Relaxed structures: Pm-3m Ti3AlN(110) on Pm-3n Mo3Ga(110)

4 cells of Ti3AlN(110) on 3 of Mo3Ga(110), with [001] along [1-11]; the film is strained by +4.0% and +4.0% in the plane and −3.3% along its normal. The learned potential PET-MAD placed the film on the substrate, for up to three pairs of terminations. DFT then relaxed up to 6 Å on each side of the interface, with the rest of the substrate held and the rest of the film rigid, and the same atoms of each slab alone.

The interface (16 Al, 24 Ga, 72 Mo, 16 N and 48 Ti atoms), relaxed in r2SCAN+rVV10:
176
Lattice="4.9352 6.9794 0 -9.8703 6.9794 0 0 0 38.4" pbc="T T F"
Ga -2.468 3.519 7.224
Ga 2.467 3.519 7.224
Ga -4.926 6.951 7.221
Ga 0.009 6.951 7.221
Ga -2.468 10.498 7.224
Ga -4.926 13.93 7.221
Mo -4.938 4.271 8.012
Mo -0.002 4.271 8.012
Mo -7.396 6.199 8.017
Mo -2.461 6.199 8.017
Mo 2.474 6.199 8.017
Mo -4.938 11.25 8.012
Mo -1.229 1.745 8.916
Mo 1.235 1.746 8.917
Mo -6.165 8.725 8.916
Mo -3.7 8.725 8.917
Mo -1.229 8.725 8.916
Mo 1.235 8.725 8.917
Mo -2.465 4.431 9.725
Mo 2.47 4.431 9.725
Mo -4.932 6.039 9.721
Mo 0.003 6.039 9.721
Mo -2.465 11.41 9.725
Mo -4.932 13.018 9.721
Ga -4.932 3.489 10.613
Ga 0.003 3.489 10.613
Ga -7.399 6.981 10.612
Ga -2.464 6.981 10.612
Ga 2.471 6.981 10.612
Ga -4.932 10.469 10.613
Mo 0.001 0.881 11.462
Mo -2.465 2.61 11.464
Mo -4.934 7.86 11.462
Mo 0.001 7.86 11.462
Mo -7.4 9.589 11.464
Mo -2.465 9.589 11.464
Mo -6.169 5.234 12.334
Mo -3.701 5.234 12.334
Mo -1.234 5.234 12.334
Mo 1.234 5.234 12.334
Mo 3.701 5.234 12.334
Mo -3.701 12.214 12.334
Mo 0 2.617 13.206
Mo -7.403 7.852 13.206
Mo -2.468 7.852 13.206
Mo 2.468 7.852 13.206
Mo -4.935 9.597 13.206
Mo 0 9.597 13.206
Ga 0 0 14.078
Ga -2.468 3.49 14.078
Ga 2.468 3.49 14.078
Ga -4.935 6.979 14.078
Ga 0 6.979 14.078
Ga -2.468 10.469 14.078
Mo 0.009 4.387 14.938
Mo -2.483 6.082 14.94
Mo -4.944 4.353 14.953
Mo -7.41 6.103 14.971
Mo 2.474 6.109 14.953
Mo -4.927 11.347 14.987
Mo -1.22 1.741 15.813
Mo -8.62 8.724 15.809
Mo -6.171 8.737 15.832
Mo -1.258 8.707 15.808
Mo 1.233 8.721 15.809
Mo -3.725 8.751 15.82
Mo -2.469 4.298 16.665
Mo 2.5 4.39 16.686
Mo -4.974 6.094 16.653
Mo -0.017 6.149 16.68
Mo -2.49 11.324 16.733
Mo -4.923 13.099 16.736
Ga -0.024 3.513 17.472
Ga -2.463 6.962 17.465
Ga 2.473 7.083 17.529
Ga -0.045 10.323 17.532
Ga -7.434 6.978 17.602
Ga -4.926 10.498 17.674
Mo -4.996 7.884 18.39
Mo 0.044 0.962 18.491
Mo -2.501 9.49 18.484
Mo -7.406 9.623 18.456
Mo -2.424 2.592 18.594
Mo -0.108 7.837 18.629
Mo -3.673 5.089 18.975
Mo 1.298 5.29 19.062
Mo -6.123 5.19 19.257
Mo -1.237 5.232 19.294
Mo 3.793 5.416 19.321
Mo -3.626 12.223 19.457
Mo -3.13 7.452 20.02
Mo 0.323 2.96 20.065
Mo -7.191 7.894 20.207
Mo 2.278 7.673 20.254
Mo 0.123 9.722 20.292
Mo -5.029 9.593 20.381
Ti 0.313 0.475 21.222
Ti 2.795 3.97 21.232
Ti -2.689 9.971 21.178
Ti -3.74 4.941 21.447
Ti 0.658 5.55 21.443
Ti -1.242 7.619 21.579
Ti -1.629 2.712 21.657
Ti -6.756 5.802 21.736
Al -4.463 11.899 22.204
Ti 3.102 6.808 22.722
Al 1.072 8.553 22.705
Ti -4.036 7.336 22.755
Al -6.523 8.597 22.757
N -0.442 1.449 22.895
N 2.009 4.965 22.854
N -5.072 5.353 22.895
N -2.419 8.816 22.883
Ti 0.935 3.064 22.966
Al -1.472 5.148 22.972
Ti -0.899 10.318 23.001
Ti -3.889 9.762 24.025
Ti -8.973 7.369 24.064
Ti -6.454 11.283 24.203
Ti -3.724 4.511 24.261
Ti 0.858 5.92 24.255
Ti -1.572 7.68 24.338
Ti -1.419 2.488 24.377
Ti -6.367 5.936 24.386
Ti -6.483 8.639 25.543
Ti 0.915 8.694 25.547
Al 3.385 6.837 25.62
N -7.727 6.87 25.617
Al -3.975 6.973 25.634
N -5.214 10.349 25.575
N -2.741 3.415 25.671
Al 0.962 3.379 25.685
N -0.248 6.919 25.683
Al -1.489 10.379 25.679
Ti -3.933 12.032 25.739
Ti -1.411 5.103 25.806
Ti -1.513 2.527 27.057
Ti -3.988 4.278 27.061
Ti -6.448 6.017 27.057
Ti 0.955 6.017 27.057
Ti -8.924 7.767 27.061
Ti -1.521 7.767 27.061
Ti -3.98 9.507 27.057
Ti -6.456 11.257 27.061
Ti 0.949 3.403 28.429
Ti -3.986 6.893 28.429
Ti 3.417 6.892 28.429
Ti -1.519 10.382 28.429
N -0.285 1.662 28.473
N -5.221 5.151 28.473
Al -1.52 5.156 28.473
N 2.182 5.151 28.473
Al -6.455 8.646 28.473
N -2.753 8.641 28.473
Al 0.948 8.646 28.473
Al -3.987 12.135 28.473
Ti -1.469 2.489 29.976
Ti -4.046 4.317 29.976
Ti -6.404 5.979 29.976
Ti 0.999 5.979 29.976
Ti -8.981 7.807 29.976
Ti -1.578 7.807 29.976
Ti -3.936 9.469 29.976
Ti -6.513 11.297 29.976
N -2.744 3.424 31.147
N -7.679 6.913 31.147
N -0.276 6.913 31.147
N -5.211 10.403 31.147
Al 0.945 3.41 31.197
Al -3.99 6.899 31.197
Al 3.413 6.899 31.197
Al -1.522 10.389 31.197
Ti -1.52 5.147 31.276
Ti -6.455 8.637 31.276
Ti 0.948 8.637 31.276
Ti -3.988 12.127 31.276

The strained slab of Pm-3m Ti3AlN(110) alone (16 Al, 16 N and 48 Ti atoms), relaxed in r2SCAN+rVV10:
80
Lattice="4.9352 6.9794 0 -9.8703 6.9794 0 0 0 23.04" pbc="T T F"
Ti -1.526 2.534 6.705
Ti -3.988 4.275 6.711
Ti -6.464 6.025 6.706
Ti 0.942 6.024 6.705
Ti -8.926 7.766 6.709
Ti -1.521 7.764 6.71
Ti -3.995 9.516 6.706
Ti -6.458 11.256 6.709
Al -1.525 5.151 7.839
Al -6.461 8.641 7.838
Al 0.943 8.64 7.838
Al -3.994 12.131 7.839
N -0.292 1.661 7.929
N -5.227 5.151 7.927
N 2.176 5.151 7.93
N -2.759 8.64 7.928
Ti 0.939 3.408 8.064
Ti -3.993 6.895 8.065
Ti 3.409 6.895 8.064
Ti -1.528 10.387 8.064
Ti -1.53 2.536 9.358
Ti -3.994 4.277 9.363
Ti -6.465 6.027 9.358
Ti 0.938 6.027 9.359
Ti -8.928 7.769 9.364
Ti -1.525 7.769 9.363
Ti -3.998 9.515 9.358
Ti -6.462 11.256 9.364
N -2.759 3.408 10.769
Al 0.941 3.407 10.762
Ti -1.524 5.151 10.806
N -7.694 6.897 10.769
Al -3.993 6.896 10.762
N -0.291 6.897 10.769
Al 3.41 6.896 10.762
Ti -6.458 8.64 10.807
Ti 0.944 8.64 10.807
N -5.226 10.387 10.769
Al -1.526 10.386 10.762
Ti -3.992 12.13 10.806
Ti -1.52 2.529 12.171
Ti -3.996 4.279 12.176
Ti -6.456 6.018 12.171
Ti 0.947 6.018 12.171
Ti -8.931 7.768 12.176
Ti -1.529 7.768 12.176
Ti -3.988 9.508 12.171
Ti -6.464 11.258 12.176
Ti 0.941 3.404 13.543
Ti -3.994 6.894 13.543
Ti 3.409 6.894 13.543
Ti -1.526 10.383 13.543
N -0.293 1.663 13.587
N -5.228 5.152 13.587
Al -1.528 5.157 13.587
N 2.175 5.152 13.587
Al -6.463 8.647 13.587
N -2.761 8.642 13.587
Al 0.94 8.647 13.587
Al -3.995 12.136 13.587
Ti -1.476 2.49 15.09
Ti -4.053 4.319 15.091
Ti -6.412 5.98 15.09
Ti 0.991 5.98 15.09
Ti -8.989 7.808 15.091
Ti -1.586 7.808 15.091
Ti -3.944 9.47 15.09
Ti -6.521 11.298 15.091
N -2.752 3.425 16.261
Al 0.938 3.411 16.311
N -7.687 6.914 16.261
Al -3.998 6.901 16.311
N -0.284 6.914 16.261
Al 3.405 6.901 16.311
N -5.219 10.404 16.261
Al -1.53 10.39 16.311
Ti -1.528 5.148 16.391
Ti -6.463 8.638 16.391
Ti 0.94 8.638 16.391
Ti -3.995 12.128 16.391

The interface (16 Al, 24 Ga, 72 Mo, 16 N and 48 Ti atoms), relaxed in r2SCAN+rVV10:
176
Lattice="4.9352 6.9794 0 -9.8703 6.9794 0 0 0 38.4" pbc="T T F"
Ga -2.468 3.519 7.013
Ga 2.467 3.519 7.013
Ga -4.926 6.951 7.009
Ga 0.009 6.951 7.009
Ga -2.468 10.498 7.013
Ga -4.926 13.93 7.009
Mo -4.938 4.271 7.8
Mo -0.002 4.271 7.8
Mo -7.396 6.199 7.806
Mo -2.461 6.199 7.806
Mo 2.474 6.199 7.806
Mo -4.938 11.25 7.8
Mo -1.229 1.745 8.704
Mo 1.235 1.746 8.705
Mo -6.165 8.725 8.704
Mo -3.7 8.725 8.705
Mo -1.229 8.725 8.704
Mo 1.235 8.725 8.705
Mo -2.465 4.431 9.513
Mo 2.47 4.431 9.513
Mo -4.932 6.039 9.509
Mo 0.003 6.039 9.509
Mo -2.465 11.41 9.513
Mo -4.932 13.018 9.509
Ga -4.932 3.489 10.401
Ga 0.003 3.489 10.401
Ga -7.399 6.981 10.401
Ga -2.464 6.981 10.401
Ga 2.471 6.981 10.401
Ga -4.932 10.469 10.401
Mo 0.001 0.881 11.251
Mo -2.465 2.61 11.252
Mo -4.934 7.86 11.251
Mo 0.001 7.86 11.251
Mo -7.4 9.589 11.252
Mo -2.465 9.589 11.252
Mo -6.169 5.234 12.122
Mo -3.701 5.234 12.122
Mo -1.234 5.234 12.122
Mo 1.234 5.234 12.122
Mo 3.701 5.234 12.122
Mo -3.701 12.214 12.122
Mo 0 2.617 12.994
Mo -7.403 7.852 12.994
Mo -2.468 7.852 12.994
Mo 2.468 7.852 12.994
Mo -4.935 9.597 12.994
Mo 0 9.597 12.994
Ga 0 0 13.867
Ga -2.468 3.49 13.867
Ga 2.468 3.49 13.867
Ga -4.935 6.979 13.867
Ga 0 6.979 13.867
Ga -2.468 10.469 13.867
Mo -4.936 4.383 14.7
Mo -7.424 6.112 14.745
Mo -2.462 6.084 14.69
Mo 0.018 4.349 14.752
Mo 2.47 6.087 14.776
Mo -4.937 11.36 14.766
Mo -1.219 1.725 15.634
Mo 1.23 1.75 15.634
Mo -6.193 8.737 15.63
Mo -1.233 8.721 15.55
Mo 1.263 8.688 15.586
Mo -3.727 8.754 15.588
Mo -5.001 6.157 16.428
Mo -2.407 4.305 16.451
Mo 2.468 4.347 16.548
Mo 0.053 6.089 16.468
Mo -2.512 11.365 16.474
Mo -4.95 13.109 16.57
Ga -2.454 7.012 17.166
Ga -0.013 10.409 17.185
Ga 0.021 3.408 17.424
Ga 2.49 6.984 17.415
Ga -7.439 7.054 17.403
Ga -4.967 10.463 17.374
Mo 0.017 7.883 18.212
Mo -2.504 9.547 18.172
Mo -2.421 2.566 18.339
Mo -4.993 7.899 18.331
Mo 0.004 0.87 18.449
Mo -7.416 9.56 18.465
Mo -3.716 5.242 18.671
Mo -6.226 5.146 18.888
Mo -1.182 5.343 18.918
Mo 1.251 5.141 19.09
Mo -3.704 12.28 19.101
Mo -6.16 12.165 19.191
Mo -2.8 7.558 19.753
Mo 0.402 9.942 19.795
Mo -4.852 9.929 20.038
Ti 2.363 7.386 20.129
Mo -7.327 7.657 20.215
Ti -0.124 2.769 20.251
Ti -4.905 6.077 20.849
Mo -0.225 7.704 20.844
Ti -2.196 9.873 20.78
Mo -2.482 4.553 20.929
Al -7.326 10.405 21.334
Al 0.019 0.059 21.376
Ti 0.208 5.265 21.804
Ti -2.62 12.3 21.86
N -1.051 3.554 21.997
N -6.233 6.984 22.01
N 1.363 7.088 22.015
N -3.694 10.425 21.97
Ti -2.541 2.039 22.09
Ti -4.836 8.575 22.114
Al -2.469 6.994 22.244
Al -4.876 3.577 22.271
Ti -5.032 11.383 23.117
Ti -7.528 7.907 23.217
Ti 2.609 6.191 23.258
Ti 0.091 2.669 23.358
Ti -2.281 4.483 23.53
Ti 0.024 7.784 23.48
Ti -2.419 9.747 23.526
Ti -5.026 6.096 23.559
Ti -7.313 10.481 24.606
Ti -0.008 0.065 24.686
N -6.092 12.23 24.701
Al -2.389 1.777 24.813
Al 0.153 5.236 24.777
Al -7.427 5.294 24.781
N -3.64 5.26 24.841
N -8.566 8.746 24.77
N -1.172 8.749 24.832
Al -4.902 8.767 24.826
Ti -4.766 3.439 24.916
Ti -2.519 7.086 24.92
Ti 0.07 2.637 26.212
Ti -2.393 4.382 26.206
Ti -4.865 6.127 26.212
Ti 2.538 6.127 26.212
Ti -7.329 7.872 26.206
Ti 0.074 7.872 26.206
Ti -2.397 9.616 26.212
Ti -4.861 11.361 26.206
Al -0.002 0.075 27.607
Ti -2.446 1.802 27.576
N -1.176 3.523 27.631
Al -4.937 3.565 27.607
Al 2.465 3.565 27.607
Ti -7.381 5.292 27.576
Ti 0.022 5.292 27.576
N -6.111 7.013 27.631
N 1.292 7.013 27.631
Al -2.47 7.054 27.607
Ti -4.913 8.782 27.576
N -3.643 10.503 27.631
Ti -2.537 4.485 28.89
Ti -7.472 7.975 28.89
Ti -0.069 7.975 28.89
Ti -5.005 11.464 28.89
Ti -0.112 2.773 29.24
Ti -5.047 6.263 29.24
Ti 2.356 6.263 29.24
Ti -2.58 9.753 29.24
Ti -0.049 0.109 30.37
Al -2.584 1.902 30.364
Ti -4.984 3.599 30.37
Ti 2.419 3.599 30.37
Al -7.519 5.391 30.364
Al -0.116 5.391 30.364
Ti -2.517 7.088 30.37
Al -5.051 8.881 30.364
N 1.2 1.842 30.487
N -3.735 5.331 30.487
N 3.667 5.331 30.487
N -1.268 8.821 30.487
Ti -2.409 4.394 31.454
Ti -7.344 7.884 31.454
Ti 0.059 7.884 31.454
Ti -4.876 11.374 31.454

The strained slab of Pm-3m Ti3AlN(110) alone (16 Al, 16 N and 48 Ti atoms), relaxed in r2SCAN+rVV10:
80
Lattice="4.9352 6.9794 0 -9.8703 6.9794 0 0 0 24" pbc="T T F"
Ti -0.026 2.662 6.709
Ti -4.961 6.151 6.709
Ti 2.441 6.151 6.709
Ti -2.494 9.641 6.709
N -1.345 3.594 7.675
N -6.28 7.084 7.675
N 1.123 7.084 7.675
N -3.813 10.574 7.675
Al -0.207 0.172 7.841
Ti -2.578 1.849 7.837
Al -5.142 3.662 7.841
Al 2.261 3.662 7.841
Ti -7.513 5.339 7.837
Ti -0.11 5.338 7.837
Al -2.674 7.151 7.841
Ti -5.045 8.828 7.837
Ti -2.632 4.505 8.952
Ti -7.567 7.994 8.951
Ti -0.165 7.994 8.951
Ti -5.1 11.484 8.951
Ti -0.132 2.735 9.304
Ti -5.067 6.225 9.304
Ti 2.337 6.225 9.304
Ti -2.599 9.715 9.304
Ti -0.028 0.045 10.629
Al -2.495 1.79 10.576
Ti -4.963 3.535 10.629
Ti 2.439 3.535 10.629
N -3.678 5.244 10.568
Al -7.431 5.28 10.576
Al -0.028 5.28 10.576
Ti -2.496 7.025 10.629
N -8.613 8.733 10.568
N -1.211 8.734 10.568
Al -4.963 8.77 10.576
N -6.146 12.223 10.568
Ti 0.047 2.607 12.003
Ti -2.417 4.352 11.997
Ti -4.888 6.097 12.003
Ti 2.514 6.097 12.003
Ti -7.352 7.842 11.997
Ti 0.051 7.842 11.997
Ti -2.421 9.586 12.003
Ti -4.884 11.332 11.997
Al -0.026 0.045 13.398
Ti -2.469 1.773 13.368
Al -4.961 3.535 13.398
N -1.199 3.493 13.422
Al 2.442 3.535 13.398
Ti -7.405 5.262 13.368
Ti -0.002 5.262 13.368
N -6.135 6.983 13.422
Al -2.493 7.024 13.398
N 1.268 6.983 13.422
Ti -4.937 8.752 13.368
N -3.667 10.473 13.422
Ti -2.56 4.455 14.681
Ti -7.496 7.945 14.681
Ti -0.093 7.945 14.681
Ti -5.028 11.435 14.681
Ti -0.136 2.743 15.032
Ti -5.071 6.233 15.032
Ti 2.332 6.233 15.032
Ti -2.603 9.723 15.032
Ti -0.072 0.079 16.161
Al -2.607 1.872 16.155
Ti -5.008 3.569 16.161
Ti 2.395 3.569 16.161
Al -7.543 5.361 16.155
Al -0.14 5.361 16.155
Ti -2.54 7.059 16.161
Al -5.075 8.851 16.155
N 1.176 1.812 16.279
N -3.759 5.301 16.279
N 3.644 5.301 16.279
N -1.291 8.791 16.279
Ti -2.432 4.364 17.245
Ti -7.368 7.854 17.245
Ti 0.035 7.854 17.245
Ti -4.9 11.344 17.245

The interface (16 Al, 24 Ga, 72 Mo, 16 N and 48 Ti atoms), relaxed in r2SCAN+rVV10:
176
Lattice="4.9352 6.9794 0 -9.8703 6.9794 0 0 0 38.4" pbc="T T F"
Ga -2.468 3.519 7.216
Ga 2.467 3.519 7.216
Ga -4.926 6.951 7.213
Ga 0.009 6.951 7.213
Ga -2.468 10.498 7.216
Ga -4.926 13.93 7.213
Mo -4.938 4.271 8.004
Mo -0.002 4.271 8.004
Mo -7.396 6.199 8.009
Mo -2.461 6.199 8.009
Mo 2.474 6.199 8.009
Mo -4.938 11.25 8.004
Mo -1.229 1.745 8.908
Mo 1.235 1.746 8.909
Mo -6.165 8.725 8.908
Mo -3.7 8.725 8.909
Mo -1.229 8.725 8.908
Mo 1.235 8.725 8.909
Mo -2.465 4.431 9.717
Mo 2.47 4.431 9.717
Mo -4.932 6.039 9.713
Mo 0.003 6.039 9.713
Mo -2.465 11.41 9.717
Mo -4.932 13.018 9.713
Ga -4.932 3.489 10.605
Ga 0.003 3.489 10.605
Ga -7.399 6.981 10.605
Ga -2.464 6.981 10.605
Ga 2.471 6.981 10.605
Ga -4.932 10.469 10.605
Mo 0.001 0.881 11.454
Mo -2.465 2.61 11.456
Mo -4.934 7.86 11.454
Mo 0.001 7.86 11.454
Mo -7.4 9.589 11.456
Mo -2.465 9.589 11.456
Mo -6.169 5.234 12.326
Mo -3.701 5.234 12.326
Mo -1.234 5.234 12.326
Mo 1.234 5.234 12.326
Mo 3.701 5.234 12.326
Mo -3.701 12.214 12.326
Mo 0 2.617 13.198
Mo -7.403 7.852 13.198
Mo -2.468 7.852 13.198
Mo 2.468 7.852 13.198
Mo -4.935 9.597 13.198
Mo 0 9.597 13.198
Ga 0 0 14.071
Ga -2.468 3.49 14.071
Ga 2.468 3.49 14.071
Ga -4.935 6.979 14.071
Ga 0 6.979 14.071
Ga -2.468 10.469 14.071
Mo -7.41 6.106 14.924
Mo -4.945 11.352 14.919
Mo -4.919 4.378 14.954
Mo -0.001 4.369 14.951
Mo -2.453 6.111 14.956
Mo 2.458 6.091 14.962
Mo -1.241 1.727 15.83
Mo 1.221 1.733 15.809
Mo -6.186 8.702 15.804
Mo -3.694 8.719 15.8
Mo -1.219 8.74 15.82
Mo 1.244 8.724 15.813
Mo -2.453 11.367 16.63
Mo 2.455 4.319 16.695
Mo -2.452 4.385 16.702
Mo -4.919 6.13 16.688
Mo 0.01 6.122 16.722
Mo -4.957 13.07 16.655
Ga -7.385 6.999 17.532
Ga -4.981 10.399 17.465
Ga -4.913 3.54 17.567
Ga 0.037 3.48 17.553
Ga 2.439 6.896 17.617
Ga -2.431 7.039 17.562
Mo -2.414 2.501 18.357
Mo -2.471 9.65 18.369
Mo -0.01 0.77 18.479
Mo -4.965 7.899 18.503
Mo 0.092 7.983 18.483
Mo -7.437 9.508 18.521
Mo -3.734 12.147 19.041
Mo -6.176 12.098 19.209
Mo -1.193 5.28 19.255
Mo -3.698 5.35 19.285
Mo -6.16 5.335 19.354
Mo 1.247 5.163 19.536
Mo -0.019 2.591 20.068
Mo -2.555 7.985 20.144
Mo -4.944 9.827 20.162
Al -0.476 9.955 20.235
Mo -7.563 7.446 20.296
Mo 2.741 7.512 20.385
Mo -2.79 3.204 20.703
Ti -0.041 7.394 20.945
Al -7.437 9.851 21.326
Al -4.781 13.022 21.332
N -6.354 5.902 21.39
Ti -2.683 11.123 21.365
Ti -4.824 7.291 21.451
Al -2.371 5.801 21.64
N 1.321 6.067 21.558
N -3.637 9.154 21.607
N -1.224 2.364 21.726
Ti -0.046 4.364 21.817
Ti -4.883 4.668 22.471
Ti 2.814 5.249 22.596
Ti 0.181 1.403 22.713
Ti -2.208 8.424 22.841
Ti -7.215 6.744 23.026
Ti -4.939 10.059 22.979
Ti -2.357 3.098 23.237
Ti 0.299 6.639 23.352
N -6.15 11.214 24.246
Ti -4.726 12.797 24.227
N -3.799 4.125 24.252
Ti -2.486 5.838 24.345
Al -4.927 7.625 24.334
N -8.562 7.692 24.299
Ti -7.492 9.558 24.264
Al -2.443 11.076 24.271
N -1.205 7.567 24.387
Al 2.571 7.628 24.394
Ti 0.077 9.282 24.377
Al -0.061 4.145 24.476
Ti -0.081 1.55 25.624
Ti -5.031 5.081 25.591
Ti 2.417 5.178 25.554
Ti -2.549 8.525 25.65
Ti -7.429 6.826 25.807
Ti -5.025 10.256 25.766
Ti -2.566 3.341 25.865
Ti -0.087 6.79 25.924
Ti 0.012 4.132 27.137
Ti -4.924 7.622 27.137
Ti 2.479 7.622 27.137
Ti -2.456 11.112 27.137
N -1.224 2.389 27.154
N -6.159 5.879 27.154
Al -2.458 5.879 27.154
N 1.244 5.879 27.154
Al -7.393 9.368 27.154
N -3.691 9.369 27.154
Al 0.01 9.368 27.154
Al -4.926 12.858 27.154
Ti 0.009 1.517 28.541
Ti -2.455 3.258 28.543
Ti -4.926 5.007 28.541
Ti 2.476 5.007 28.541
Ti -7.39 6.748 28.543
Ti 0.012 6.748 28.543
Ti -2.459 8.496 28.541
Ti -4.923 10.237 28.543
N -3.694 4.131 29.892
N -8.629 7.62 29.892
N -1.226 7.62 29.892
N -6.162 11.11 29.892
Ti -2.459 5.875 29.962
Ti -7.394 9.365 29.962
Ti 0.009 9.365 29.962
Ti -4.926 12.855 29.962
Al 0.01 4.135 30.087
Al -4.925 7.624 30.087
Al 2.477 7.624 30.087
Al -2.458 11.114 30.087
Ti 0.087 1.462 31.279
Ti -2.535 3.314 31.283
Ti -4.848 4.952 31.279
Ti 2.555 4.952 31.279
Ti -7.471 6.804 31.283
Ti -0.068 6.804 31.283
Ti -2.381 8.441 31.279
Ti -5.003 10.293 31.283

The strained slab of Pm-3m Ti3AlN(110) alone (16 Al, 16 N and 48 Ti atoms), relaxed in r2SCAN+rVV10:
80
Lattice="4.9352 6.9794 0 -9.8703 6.9794 0 0 0 23.04" pbc="T T F"
Ti 0.028 4.172 6.464
Ti -2.437 11.149 6.465
N -6.18 5.857 6.653
Al -2.527 5.896 6.746
N 1.223 5.857 6.653
Ti -5.058 7.444 6.748
Ti 2.347 7.441 6.748
Al -7.36 9.312 6.746
Al 0.041 9.314 6.746
Al -4.996 12.876 6.746
N -1.1 2.575 6.774
N -3.567 9.553 6.773
Ti 0.088 1.542 7.939
Ti -2.47 3.347 7.939
Ti -4.981 4.822 7.95
Ti -2.38 8.52 7.939
Ti -4.936 10.327 7.939
Ti 2.419 4.82 7.95
Ti -7.555 6.642 7.95
Ti -0.152 6.643 7.95
N -3.706 4.119 9.443
Al 0.007 4.139 9.397
N -8.644 7.611 9.443
N -1.241 7.611 9.443
N -6.173 11.099 9.443
Al -2.46 11.119 9.397
Ti -2.629 5.976 9.478
Al -4.945 7.606 9.459
Al 2.458 7.605 9.459
Ti -7.254 9.246 9.479
Ti 0.148 9.247 9.478
Ti -5.097 12.957 9.477
Ti 0.046 1.573 10.852
Ti -2.426 3.321 10.853
Ti -4.984 4.926 10.861
Ti 2.419 4.925 10.861
Ti -7.46 6.675 10.863
Ti -0.057 6.675 10.863
Ti -2.421 8.552 10.852
Ti -4.894 10.301 10.853
Ti 0.002 4.128 12.244
Ti -4.933 7.617 12.244
Ti 2.469 7.617 12.244
Ti -2.466 11.107 12.244
N -1.234 2.385 12.26
N -6.169 5.874 12.26
Al -2.468 5.874 12.261
N 1.234 5.874 12.26
Al -7.403 9.364 12.261
N -3.701 9.364 12.26
Al 0 9.363 12.261
Al -4.935 12.853 12.261
Ti -0.001 1.512 13.647
Ti -2.465 3.253 13.649
Ti -4.936 5.002 13.647
Ti 2.467 5.002 13.647
Ti -7.4 6.743 13.649
Ti 0.003 6.743 13.649
Ti -2.469 8.492 13.647
Ti -4.932 10.233 13.649
N -3.704 4.126 14.999
N -8.639 7.616 14.999
N -1.236 7.616 14.999
N -6.171 11.105 14.999
Ti -2.468 5.87 15.069
Ti -7.404 9.36 15.069
Ti -0.001 9.36 15.069
Ti -4.936 12.85 15.069
Al 0 4.13 15.194
Al -4.935 7.62 15.194
Al 2.468 7.619 15.194
Al -2.467 11.109 15.194
Ti 0.077 1.457 16.386
Ti -2.545 3.309 16.39
Ti -4.858 4.947 16.386
Ti 2.545 4.947 16.386
Ti -7.48 6.799 16.39
Ti -0.078 6.799 16.39
Ti -2.39 8.437 16.386
Ti -5.013 10.289 16.39
